Relaxed structures from a DFT study of the Σ99 (557)[1-10] symmetric tilt grain boundary in diamond-cubic C

They can include metastable forms and reference structures, such as a clean host or a free molecule. Learned potentials proposed many of the starting structures, and made any amorphous part.

One form of the boundary (C232), relaxed in r2SCAN:
232
Lattice="5.0347 0 0 1.2587 12.5235 0 0 0 21.2392" pbc="T T T"
C 0.626 0.299 0.06
C 3.15 0.301 0.059
C 0.623 1.809 0.356
C 3.153 1.811 0.355
C 3.152 10.697 0.384
C 5.659 10.696 0.385
C 1.888 8.524 0.724
C 4.405 8.523 0.735
C 3.149 12.208 0.689
C 5.661 12.206 0.691
C 3.146 6.378 0.965
C 5.665 6.379 0.965
C 4.405 10.046 1.021
C 1.888 10.057 0.981
C 3.145 7.884 1.337
C 5.666 7.884 1.336
C 1.888 4.221 1.399
C 4.405 4.217 1.391
C 1.888 5.743 1.558
C 4.405 5.739 1.552
C 0.624 2.08 1.899
C 3.152 2.082 1.898
C 0.628 3.601 2.067
C 3.148 3.602 2.066
C 3.149 12.467 2.231
C 5.662 12.467 2.233
C 1.888 10.293 2.482
C 1.891 1.467 2.559
C 4.403 1.467 2.566
C 4.405 10.282 2.585
C 1.888 11.842 2.832
C 4.405 11.82 2.848
C 3.14 8.113 2.89
C 5.671 8.113 2.89
C 1.888 5.994 3
C 4.405 5.99 2.99
C 3.107 9.626 3.152
C 5.703 9.626 3.152
C 4.405 7.437 3.447
C 1.888 7.439 3.462
C 0.629 3.907 3.583
C 3.147 3.911 3.582
C 0.632 5.429 3.635
C 3.144 5.431 3.635
C 1.892 1.763 4.189
C 4.401 1.763 4.191
C 1.891 3.354 4.302
C 4.402 3.355 4.304
C 4.405 12.024 4.363
C 1.888 12.131 4.372
C 1.038 9.906 4.605
C 2.738 9.906 4.605
C 0.629 1.105 4.813
C 3.147 1.078 4.821
C 3.106 11.394 4.927
C 5.705 11.394 4.927
C 0.631 6.113 4.997
C 3.144 6.113 4.997
C 1.888 7.018 5.011
C 4.405 6.99 4.966
C 1.888 4.053 5.73
C 4.406 4.054 5.731
C 3.148 9 5.82
C 5.663 9 5.82
C 0.629 4.965 5.922
C 3.147 4.964 5.923
C 4.405 8.091 5.949
C 1.888 8.122 6.12
C 3.182 11.443 6.434
C 5.628 11.443 6.434
C 0.629 1.065 6.539
C 3.147 1.106 6.544
C 3.563 10.04 6.82
C 5.248 10.04 6.82
C 1.888 12.065 6.991
C 4.406 12.176 6.977
C 1.883 3.256 7.082
C 4.41 3.257 7.084
C 1.883 1.731 7.172
C 4.41 1.732 7.174
C 0.63 5.297 7.392
C 3.146 5.294 7.392
C 4.405 7.575 7.633
C 1.888 7.595 7.65
C 0.63 3.819 7.782
C 3.146 3.813 7.78
C 1.888 6.011 7.917
C 4.405 6.007 7.909
C 3.192 9.712 8.219
C 5.619 9.712 8.219
C 3.157 8.183 8.339
C 5.653 8.183 8.339
C 1.888 11.857 8.511
C 4.406 11.88 8.531
C 1.885 1.461 8.802
C 4.408 1.461 8.808
C 1.888 10.343 8.777
C 4.406 10.354 8.896
C 3.144 12.488 9.135
C 5.667 12.488 9.137
C 0.63 3.589 9.244
C 3.146 3.587 9.243
C 0.633 2.08 9.461
C 3.143 2.077 9.46
C 1.888 5.771 9.47
C 4.405 5.77 9.467
C 1.888 4.242 9.832
C 4.405 4.243 9.827
C 3.15 7.919 9.861
C 5.661 7.919 9.861
C 3.148 6.395 10.087
C 5.663 6.395 10.087
C 1.888 10.085 10.308
C 4.406 10.096 10.361
C 1.888 8.564 10.5
C 4.406 8.564 10.516
C 3.144 12.223 10.678
C 5.667 12.225 10.68
C 0.634 1.828 11.004
C 3.142 1.826 11.003
C 3.141 10.713 10.975
C 5.67 10.714 10.976
C 0.632 0.318 11.311
C 3.144 0.316 11.309
C 4.405 4 11.344
C 1.888 4 11.354
C 1.888 2.478 11.64
C 4.405 2.467 11.6
C 0.628 6.145 11.585
C 3.148 6.145 11.585
C 0.628 4.64 11.956
C 3.148 4.64 11.956
C 1.888 8.306 12.011
C 4.405 8.302 12.019
C 1.888 6.785 12.171
C 4.406 6.78 12.178
C 3.142 10.441 12.517
C 5.669 10.444 12.518
C 3.146 8.921 12.686
C 5.665 8.923 12.686
C 0.632 0.057 12.853
C 3.144 0.056 12.851
C 4.405 2.231 13.102
C 1.888 2.242 13.205
C 1.891 11.056 13.186
C 4.403 11.056 13.179
C 1.888 0.704 13.468
C 4.405 0.681 13.452
C 0.623 4.411 13.509
C 3.153 4.411 13.509
C 1.888 6.534 13.61
C 4.405 6.53 13.619
C 0.59 2.898 13.771
C 3.186 2.898 13.772
C 1.888 5.086 14.067
C 4.405 5.085 14.081
C 3.147 8.613 14.202
C 5.664 8.616 14.203
C 3.149 7.093 14.254
C 5.662 7.094 14.254
C 1.892 10.76 14.811
C 4.401 10.76 14.809
C 1.891 9.168 14.923
C 4.402 9.17 14.922
C 4.405 0.393 14.991
C 1.888 0.499 14.982
C 3.556 2.618 15.225
C 5.255 2.618 15.225
C 3.147 11.446 15.44
C 5.664 11.419 15.433
C 0.589 1.13 15.546
C 3.187 1.13 15.547
C 1.888 5.534 15.585
C 4.405 5.505 15.631
C 3.149 6.411 15.617
C 5.662 6.411 15.617
C 4.406 8.471 16.35
C 0.63 3.523 16.439
C 3.146 3.523 16.439
C 1.888 8.47 16.351
C 3.147 7.56 16.542
C 5.664 7.559 16.541
C 1.888 4.433 16.569
C 4.405 4.402 16.739
C 0.665 1.08 17.053
C 3.111 1.08 17.054
C 3.147 11.417 17.163
C 5.664 11.459 17.159
C 1.045 2.484 17.44
C 2.731 2.484 17.44
C 1.888 0.347 17.596
C 4.406 0.459 17.611
C 1.883 9.267 17.703
C 4.41 9.268 17.702
C 1.883 10.792 17.793
C 4.411 10.792 17.792
C 3.147 7.229 18.012
C 5.663 7.227 18.012
C 1.888 4.949 18.252
C 4.405 4.928 18.27
C 3.148 8.71 18.4
C 5.663 8.704 18.401
C 1.888 6.517 18.529
C 4.405 6.513 18.536
C 0.675 2.812 18.838
C 3.101 2.811 18.838
C 0.64 4.341 18.959
C 3.136 4.34 18.959
C 4.405 0.667 19.131
C 1.888 0.644 19.151
C 4.405 2.18 19.396
C 1.885 11.062 19.427
C 4.408 11.062 19.422
C 1.888 2.169 19.515
C 0.627 0.035 19.757
C 3.149 0.036 19.755
C 3.148 8.937 19.863
C 5.663 8.934 19.864
C 1.888 6.753 20.086
C 4.405 6.753 20.089
C 3.151 10.447 20.079
C 5.66 10.444 20.08
C 1.888 8.28 20.447
C 0.633 4.605 20.481
C 3.143 4.605 20.481
C 4.405 8.281 20.451
C 0.631 6.129 20.707
C 3.145 6.129 20.707
C 4.405 2.439 20.928
C 1.888 2.428 20.981
C 1.888 3.96 21.136
C 4.405 3.959 21.12

One form of the boundary (C232), relaxed in r2SCAN:
232
Lattice="5.0347 0 0 -1.2587 12.5235 0 0 0 21.2498" pbc="T T T"
C 1.258 2.302 0.031
C 3.776 2.302 0.019
C 1.259 3.823 0.222
C 3.776 3.835 0.168
C 0 0.134 0.448
C 2.518 0.134 0.448
C -0.001 1.657 0.673
C 2.518 1.657 0.673
C 0 10.507 0.712
C 2.518 10.503 0.705
C 1.263 8.342 1.076
C 3.772 8.339 1.078
C 0 12.038 1.072
C 2.518 12.029 1.065
C 3.775 9.849 1.294
C 1.259 9.852 1.293
C 0.004 6.226 1.397
C 2.513 6.226 1.4
C 3.776 4.093 1.632
C 0.004 7.723 1.729
C 2.513 7.724 1.735
C 1.259 4.081 1.753
C 1.259 5.593 2.028
C 3.776 5.62 1.999
C -0.008 1.922 2.195
C 2.525 1.922 2.195
C -0.045 3.449 2.308
C 2.562 3.449 2.307
C 0 12.281 2.631
C 2.518 12.264 2.618
C 1.258 10.083 2.756
C 3.777 10.076 2.757
C 3.776 1.3 2.894
C 1.258 1.356 2.902
C 1.257 11.561 3.145
C 3.777 11.557 3.145
C 0.006 7.993 3.363
C 2.512 7.994 3.365
C 3.776 5.917 3.548
C 0.006 9.517 3.454
C 2.512 9.52 3.456
C 1.259 5.8 3.556
C 2.934 3.779 3.696
C 4.618 3.779 3.696
C 1.258 7.32 4.001
C 3.776 7.372 3.988
C -0.046 5.179 4.101
C 2.563 5.179 4.1
C 3.776 1.774 4.489
C 1.259 1.93 4.509
C 1.256 11.23 4.615
C 3.779 11.227 4.615
C -0.072 2.74 4.716
C 2.589 2.739 4.716
C 0.002 10.315 4.806
C 2.516 10.319 4.808
C 3.776 0.719 5.547
C 1.259 0.778 5.55
C 1.254 12.379 5.54
C 3.781 12.378 5.54
C -0.048 5.128 5.613
C 2.566 5.129 5.613
C 1.258 7.328 5.715
C 3.776 7.372 5.729
C 2.926 3.64 5.949
C 4.626 3.64 5.949
C 1.259 5.76 6.167
C 3.776 5.869 6.176
C 0.004 9.615 6.234
C 2.513 9.619 6.234
C 0.005 8.024 6.348
C 2.513 8.024 6.346
C 1.255 11.695 6.903
C 3.78 11.693 6.902
C 1.258 10.174 6.955
C 3.777 10.169 6.954
C 1.258 1.188 7.085
C 3.776 1.169 7.085
C -0.039 3.361 7.395
C 2.557 3.361 7.395
C 0 12.26 7.543
C 2.518 12.25 7.542
C -0.007 1.85 7.654
C 2.524 1.85 7.654
C 1.259 5.555 7.687
C 3.776 5.581 7.711
C 1.259 4.018 7.958
C 0.004 7.728 7.979
C 2.514 7.729 7.971
C 3.776 4.03 8.063
C 0.004 6.205 8.308
C 2.514 6.204 8.306
C 1.259 9.865 8.472
C 3.775 9.863 8.471
C 1.264 8.344 8.64
C 3.771 8.341 8.638
C 0 12.005 8.983
C 2.518 12.001 8.984
C 0 10.484 9.14
C 2.517 10.48 9.145
C -0.002 1.621 9.206
C 2.519 1.621 9.206
C 1.259 3.784 9.522
C -0.001 0.117 9.575
C 2.518 0.117 9.575
C 3.776 3.795 9.563
C 1.258 2.261 9.808
C 3.776 2.26 9.819
C 2.514 5.943 9.848
C 0.003 5.945 9.852
C 0.005 4.435 10.159
C 2.512 4.434 10.158
C 1.265 8.072 10.182
C 3.77 8.071 10.18
C 1.263 6.562 10.481
C 3.772 6.561 10.478
C 0 10.222 10.644
C 2.518 10.222 10.656
C 0 8.689 10.793
C 2.517 8.7 10.847
C 1.258 12.39 11.073
C 3.776 12.39 11.073
C 1.258 2.02 11.33
C 3.776 2.016 11.336
C 1.258 10.867 11.298
C 3.777 10.867 11.298
C 1.258 0.494 11.69
C 3.776 0.485 11.696
C 0.004 4.185 11.703
C 2.513 4.181 11.701
C 0.001 2.674 11.919
C 2.517 2.671 11.918
C 1.263 6.297 12.025
C 3.772 6.297 12.022
C 0 8.43 12.257
C 1.262 4.8 12.36
C 3.772 4.8 12.353
C 2.517 8.443 12.378
C 0 6.904 12.624
C 2.517 6.931 12.653
C 1.251 10.602 12.82
C 3.784 10.601 12.82
C 1.214 9.075 12.932
C 3.821 9.074 12.932
C 1.258 0.26 13.243
C 3.776 0.242 13.256
C -0.001 2.448 13.382
C 2.518 2.441 13.38
C 0 11.223 13.519
C 2.518 11.167 13.527
C -0.001 0.967 13.77
C 2.519 0.963 13.77
C 1.264 4.53 13.99
C 3.77 4.531 13.988
C 1.264 3.003 14.081
C 3.77 3.006 14.079
C 0 6.607 14.173
C 2.517 6.723 14.181
C -0.842 8.745 14.321
C 0.842 8.745 14.321
C 0 5.152 14.613
C 2.518 5.204 14.625
C 1.213 7.344 14.725
C 3.822 7.344 14.725
C 2.517 10.593 15.134
C 0 10.75 15.114
C -0.003 1.297 15.24
C 2.52 1.294 15.24
C 1.187 9.784 15.341
C 3.848 9.784 15.341
C 1.26 2.204 15.433
C 3.774 2.209 15.431
C -0.005 0.146 16.165
C 2.522 0.144 16.165
C 1.21 7.395 16.238
C 3.824 7.395 16.238
C 2.517 11.745 16.174
C 0 11.804 16.172
C 2.518 5.195 16.34
C 0 5.152 16.354
C -0.85 8.883 16.574
C 0.85 8.883 16.574
C 0 6.655 16.801
C 2.517 6.763 16.791
C 1.263 2.905 16.859
C 3.772 2.908 16.859
C 1.263 4.499 16.971
C 3.771 4.5 16.973
C -0.004 0.831 17.527
C 2.521 0.828 17.528
C 2.518 2.349 17.58
C -0.001 2.354 17.579
C 2.518 11.335 17.709
C 0 11.354 17.71
C 1.219 9.163 18.02
C 3.815 9.163 18.02
C 1.258 0.273 18.167
C 3.776 0.263 18.168
C 0 6.942 18.336
C 2.517 6.969 18.312
C 1.252 10.674 18.279
C 3.783 10.673 18.279
C 1.262 4.795 18.596
C 3.772 4.795 18.604
C 2.517 8.505 18.583
C 0 8.493 18.688
C 1.262 6.319 18.931
C 3.772 6.319 18.933
C 0.001 2.661 19.096
C 2.517 2.659 19.097
C 0.005 4.183 19.263
C 2.512 4.18 19.265
C 1.258 0.523 19.609
C 3.776 0.518 19.608
C 1.258 2.044 19.77
C 3.776 2.04 19.765
C 1.257 10.903 19.831
C 3.778 10.903 19.831
C 2.517 8.74 20.147
C 0 8.729 20.188
C 1.258 12.407 20.2
C 3.777 12.407 20.2
C 0 10.263 20.444
C 2.518 10.263 20.433
C 1.262 6.58 20.473
C 3.773 6.578 20.477
C 0.006 4.453 20.805
C 2.511 4.452 20.807
C 1.264 8.09 20.783
C 3.771 8.088 20.784
C 0.004 5.963 21.103
C 2.513 5.962 21.106

One form of the boundary (C232), relaxed in r2SCAN:
232
Lattice="5.0347 0 0 1.2587 12.5235 0 0 0 21.3543" pbc="T T T"
C 1.889 1.296 0.109
C 4.405 1.291 0.112
C 1.888 10.156 0.117
C 4.406 10.144 0.161
C 1.886 11.675 0.302
C 4.407 11.673 0.31
C 3.144 8.016 0.605
C 5.667 8.021 0.61
C 3.142 9.53 0.795
C 5.669 9.539 0.8
C 1.888 5.88 0.954
C 4.406 5.883 0.951
C 0.627 3.694 1.324
C 3.15 3.696 1.326
C 1.888 7.402 1.275
C 4.406 7.405 1.272
C 0.626 5.25 1.569
C 3.15 5.251 1.57
C 1.888 1.526 1.661
C 4.405 1.515 1.668
C 1.888 11.923 1.743
C 4.405 11.925 1.747
C 1.888 3.043 1.949
C 4.405 3.021 1.961
C 0.64 0.842 2.219
C 3.136 0.842 2.221
C 3.142 9.83 2.298
C 5.668 9.846 2.31
C 3.145 11.341 2.363
C 5.665 11.375 2.391
C 1.887 7.703 2.904
C 4.406 7.709 2.902
C 1.886 9.281 3.017
C 4.407 9.283 3.011
C 0.624 5.513 3.081
C 3.152 5.514 3.082
C 4.405 3.266 3.489
C 1.888 3.354 3.45
C 3.151 7.042 3.534
C 5.66 7.04 3.533
C 4.405 4.828 3.634
C 1.888 4.867 3.623
C 0.675 0.411 3.744
C 3.101 0.41 3.745
C 3.146 11.985 3.716
C 5.665 12.073 3.776
C 0.668 2.905 4.311
C 3.108 2.905 4.311
C 1.885 9.96 4.43
C 4.408 9.962 4.428
C 3.146 10.847 4.648
C 5.664 10.878 4.656
C 1.038 1.462 4.806
C 2.737 1.462 4.807
C 4.405 4.84 5.103
C 1.888 4.864 5.096
C 3.149 7.002 5.233
C 5.662 6.999 5.233
C 0.642 4.037 5.438
C 3.134 4.036 5.438
C 1.888 6.226 5.703
C 4.405 6.212 5.701
C 1.882 9.175 5.743
C 4.412 9.177 5.742
C 5.662 8.346 6.03
C 3.149 8.353 6.03
C 3.147 11.183 6.135
C 5.664 11.223 6.133
C 0.699 1.007 6.3
C 3.077 1.007 6.3
C 1.884 10.454 6.611
C 4.41 10.455 6.611
C 1.888 0.077 6.702
C 4.405 0.201 6.655
C 0.668 3.708 6.922
C 3.108 3.707 6.923
C 1.038 2.231 7.22
C 2.738 2.231 7.22
C 1.888 5.943 7.279
C 4.405 5.91 7.268
C 4.405 4.332 7.55
C 1.888 4.426 7.561
C 3.151 8.057 7.638
C 5.66 8.054 7.639
C 3.151 6.544 7.913
C 5.659 6.543 7.914
C 1.886 10.191 8.08
C 4.407 10.193 8.081
C 1.887 8.672 8.298
C 4.407 8.677 8.299
C 3.146 12.349 8.285
C 5.664 12.398 8.268
C 0.676 1.983 8.686
C 3.1 1.983 8.688
C 3.146 10.834 8.671
C 5.665 10.849 8.661
C 0.637 0.464 8.903
C 3.139 0.463 8.904
C 4.405 4.134 9.071
C 1.888 4.155 9.093
C 4.405 2.621 9.266
C 1.888 2.637 9.368
C 3.15 6.284 9.453
C 5.661 6.282 9.454
C 0.626 4.772 9.73
C 3.15 4.774 9.728
C 1.888 8.419 9.832
C 4.406 8.422 9.835
C 1.888 6.9 10.094
C 4.406 6.903 10.096
C 3.146 10.59 10.185
C 5.665 10.598 10.181
C 0.63 0.21 10.399
C 3.146 0.208 10.401
C 3.144 9.064 10.462
C 5.666 9.067 10.459
C 1.888 2.379 10.838
C 4.406 2.367 10.794
C 1.888 11.232 10.789
C 4.405 11.227 10.786
C 4.407 0.849 10.979
C 1.886 0.851 10.987
C 0.626 4.503 11.287
C 3.15 4.507 11.282
C 0.624 2.985 11.478
C 3.152 2.994 11.472
C 1.888 6.64 11.628
C 4.406 6.644 11.632
C 1.888 5.119 11.949
C 4.406 5.122 11.952
C 3.144 8.827 12.003
C 5.667 8.829 12.002
C 3.144 7.273 12.247
C 5.667 7.274 12.246
C 1.888 11.009 12.345
C 4.405 10.998 12.338
C 1.888 0.599 12.424
C 4.405 0.6 12.421
C 1.888 9.503 12.639
C 4.405 9.481 12.626
C 3.157 11.682 12.898
C 5.654 11.682 12.896
C 3.148 1.182 13.041
C 0.625 2.677 12.988
C 3.151 2.693 12.975
C 0.628 1.148 13.068
C 1.887 4.815 13.579
C 4.406 4.82 13.581
C 1.886 3.241 13.688
C 4.407 3.242 13.694
C 3.142 7.009 13.759
C 5.669 7.01 13.759
C 4.405 9.169 14.127
C 0.634 5.484 14.21
C 3.143 5.482 14.211
C 1.888 9.258 14.166
C 1.888 7.695 14.312
C 4.405 7.656 14.3
C 3.147 0.538 14.393
C 3.192 12.113 14.422
C 5.619 12.113 14.421
C 0.629 0.45 14.453
C 3.185 9.619 14.988
C 5.625 9.618 14.988
C 1.885 2.562 15.105
C 4.408 2.563 15.107
C 0.629 1.645 15.333
C 3.147 1.676 15.325
C 3.556 11.062 15.484
C 5.255 11.061 15.483
C 1.888 7.684 15.781
C 4.405 7.66 15.773
C 0.631 5.525 15.91
C 3.145 5.522 15.91
C 3.159 8.487 16.115
C 5.652 8.487 16.115
C 1.882 3.346 16.419
C 4.412 3.348 16.421
C 1.888 6.311 16.379
C 4.405 6.298 16.38
C 0.631 4.177 16.707
C 3.145 4.171 16.707
C 0.629 1.3 16.81
C 3.147 1.34 16.812
C 3.217 11.517 16.977
C 5.594 11.517 16.977
C 1.884 2.068 17.288
C 4.41 2.07 17.288
C 1.888 12.322 17.332
C 4.405 12.447 17.379
C 3.185 8.816 17.6
C 5.625 8.816 17.6
C 1.888 6.614 17.945
C 3.556 10.293 17.898
C 5.255 10.292 17.897
C 4.405 6.581 17.956
C 4.405 8.097 18.238
C 1.888 8.191 18.227
C 0.634 4.47 18.316
C 3.143 4.466 18.315
C 0.634 5.981 18.591
C 3.142 5.979 18.59
C 1.886 2.33 18.758
C 4.407 2.332 18.757
C 0.629 0.126 18.945
C 3.147 0.174 18.963
C 1.887 3.847 18.977
C 4.407 3.852 18.975
C 0.629 1.674 19.338
C 3.147 1.69 19.348
C 3.194 10.541 19.365
C 5.617 10.54 19.364
C 3.154 12.06 19.581
C 5.657 12.06 19.58
C 1.888 8.39 19.748
C 4.405 8.369 19.77
C 1.888 9.903 19.943
C 4.406 9.887 20.046
C 0.632 6.242 20.131
C 3.144 6.24 20.13
C 3.144 7.749 20.405
C 5.667 7.752 20.407
C 1.888 4.102 20.512
C 4.406 4.105 20.509
C 1.888 5.621 20.773
C 4.406 5.624 20.771
C 0.628 1.926 20.858
C 3.148 1.933 20.862
C 0.627 3.456 21.136
C 3.149 3.459 21.139
C 3.147 12.315 21.079
C 5.663 12.314 21.076

One form of the boundary (C224), relaxed in r2SCAN:
224
Lattice="5.0347 0 0 -1.2587 12.5235 0 0 0 20.4293" pbc="T T T"
C 0 2.634 0.034
C 2.517 2.634 0.05
C 0.002 11.494 0.138
C 2.515 11.493 0.138
C 1.255 0.496 0.433
C 3.78 0.495 0.433
C 1.259 9.352 0.484
C 3.776 9.35 0.472
C 3.776 10.869 0.744
C 0 7.209 0.762
C 2.518 7.208 0.761
C 1.259 10.863 0.782
C 1.259 5.052 1.09
C 3.776 5.053 1.092
C -0.001 8.709 1.115
C 2.519 8.709 1.115
C 1.259 6.573 1.367
C 3.776 6.576 1.37
C 0 2.896 1.538
C 2.517 2.901 1.544
C 0 4.401 1.687
C 2.517 4.405 1.69
C 1.256 0.776 1.939
C 3.779 0.776 1.939
C 1.26 2.299 2.212
C 3.775 2.298 2.212
C 3.776 11.127 2.247
C 1.259 11.125 2.353
C 0 0.184 2.554
C 2.517 0.159 2.568
C -0.007 8.941 2.761
C 2.524 8.94 2.761
C 1.259 6.782 2.881
C 3.776 6.785 2.89
C -0.038 10.494 2.952
C 2.556 10.494 2.952
C 0 4.649 3.126
C 2.518 4.655 3.126
C -0.001 6.101 3.403
C 2.518 6.104 3.404
C 1.258 8.244 3.37
C 3.776 8.25 3.379
C 1.263 2.641 3.803
C 3.772 2.64 3.802
C 1.263 4.147 3.847
C 3.772 4.144 3.846
C 2.517 0.464 4.064
C 0 0.577 4.065
C 0 2.066 4.449
C -0.41 10.922 4.377
C 2.928 10.922 4.377
C 2.517 2.036 4.454
C -0.044 12.419 4.638
C 2.562 12.419 4.638
C -0.004 5.917 4.865
C 2.522 5.918 4.867
C 1.259 8.01 5.045
C 1.259 5.063 5.14
C 3.776 5.057 5.138
C 3.776 8.048 5.094
C -0.004 7.227 5.516
C 2.522 7.227 5.517
C 0 10.15 5.625
C 2.517 10.15 5.625
C 1.259 9.276 5.805
C 3.776 9.323 5.979
C 1.291 0.098 6.133
C 3.744 0.098 6.133
C 0 2.262 6.179
C 2.517 2.306 6.182
C 1.255 4.57 6.607
C 3.78 4.569 6.607
C 0.418 11.248 6.568
C 2.099 11.248 6.568
C 0 0.757 6.678
C 2.517 0.865 6.653
C 1.254 2.994 6.79
C 3.781 2.993 6.79
C 0 6.805 7.044
C 2.518 6.804 7.045
C -0.001 5.209 7.269
C 2.518 5.202 7.27
C 1.259 8.91 7.448
C 3.776 8.927 7.482
C 1.259 7.392 7.685
C 3.776 7.395 7.695
C 0.046 11.008 7.967
C 2.472 11.009 7.967
C 0.011 9.51 8.137
C 2.506 9.511 8.136
C 0 0.625 8.201
C 2.517 0.646 8.212
C 1.257 2.778 8.445
C 3.778 2.777 8.445
C 3.776 11.647 8.495
C 1.259 11.663 8.611
C 1.26 1.278 8.805
C 3.775 1.278 8.805
C 0 4.945 8.803
C 2.518 4.942 8.804
C 0 3.425 9.08
C 2.517 3.421 9.082
C 1.259 7.101 9.192
C 3.776 7.1 9.194
C 1.259 5.568 9.44
C 3.776 5.568 9.441
C 0.005 9.242 9.626
C 2.513 9.243 9.626
C 0.001 7.72 9.825
C 2.516 7.722 9.824
C 3.776 11.402 10.006
C 1.259 11.414 10.059
C 3.776 9.889 10.248
C 1.259 9.89 10.264
C 1.261 1.03 10.352
C 3.774 1.03 10.352
C -0.004 12.028 10.648
C 2.521 12.028 10.648
C 0 3.173 10.687
C 2.517 3.172 10.698
C 0 1.654 10.958
C 2.517 1.661 10.996
C 1.258 5.315 10.976
C 3.776 5.315 10.977
C 1.257 3.815 11.33
C 3.777 3.814 11.33
C 0 7.47 11.306
C 2.517 7.472 11.304
C 0 5.948 11.585
C 2.517 5.951 11.582
C 1.259 9.623 11.759
C 3.776 9.627 11.753
C 1.259 8.119 11.904
C 3.776 8.122 11.902
C -0.003 11.748 12.154
C 2.52 11.748 12.154
C 0.001 10.225 12.427
C 2.516 10.225 12.427
C 0 1.396 12.462
C 2.517 1.399 12.568
C 3.776 12.339 12.769
C 1.259 12.364 12.783
C 1.252 3.583 12.976
C 3.783 3.583 12.976
C 0 5.738 13.105
C 2.517 5.741 13.096
C 1.22 2.03 13.166
C 3.814 2.03 13.167
C 1.258 7.869 13.34
C 3.776 7.875 13.34
C 0 4.274 13.594
C 2.518 4.28 13.584
C 1.258 6.42 13.619
C 3.777 6.423 13.618
C 0.004 9.884 14.017
C 2.513 9.883 14.018
C 0.004 8.379 14.06
C 2.513 8.377 14.062
C 3.776 11.946 14.279
C 1.259 12.06 14.278
C 0.848 1.601 14.591
C 4.186 1.601 14.591
C 1.259 10.488 14.669
C 3.776 10.457 14.664
C 1.214 0.105 14.853
C 3.82 0.105 14.853
C 1.254 6.606 15.081
C 3.78 6.607 15.08
C 0 4.475 15.309
C 2.517 4.514 15.26
C 0 7.467 15.353
C 2.517 7.461 15.355
C 1.254 5.297 15.731
C 3.78 5.297 15.731
C 1.259 2.373 15.839
C 3.776 2.373 15.839
C 2.517 3.247 16.02
C 0 3.2 16.194
C 0.032 12.426 16.347
C 2.485 12.426 16.348
C 1.259 10.218 16.397
C 3.776 10.262 16.394
C 1.677 1.276 16.782
C 3.358 1.276 16.782
C -0.004 7.955 16.821
C 2.521 7.953 16.822
C 1.259 11.658 16.868
C 3.776 11.766 16.893
C -0.005 9.53 17.005
C 2.522 9.53 17.005
C 1.258 5.72 17.259
C 3.776 5.718 17.259
C 1.258 7.321 17.484
C 3.777 7.315 17.484
C 0 3.597 17.697
C 2.517 3.614 17.662
C 0 5.128 17.91
C 2.517 5.131 17.9
C 1.304 1.515 18.182
C 3.73 1.515 18.182
C 1.27 3.013 18.351
C 3.765 3.013 18.351
C 1.259 11.877 18.426
C 3.776 11.899 18.415
C 0 0.877 18.709
C -0.002 9.746 18.66
C 2.519 9.746 18.66
C 2.517 0.861 18.826
C 1.258 7.582 19.019
C 3.776 7.579 19.017
C 0.001 11.246 19.019
C 2.516 11.245 19.019
C 1.259 9.102 19.297
C 3.776 9.098 19.295
C 0 5.424 19.409
C 2.517 5.423 19.406
C 0 6.956 19.656
C 2.517 6.955 19.654
C 1.263 3.281 19.841
C 3.771 3.281 19.841
C 1.26 4.802 20.039
C 3.775 4.803 20.04
C 0 1.122 20.221
C 2.517 1.11 20.274
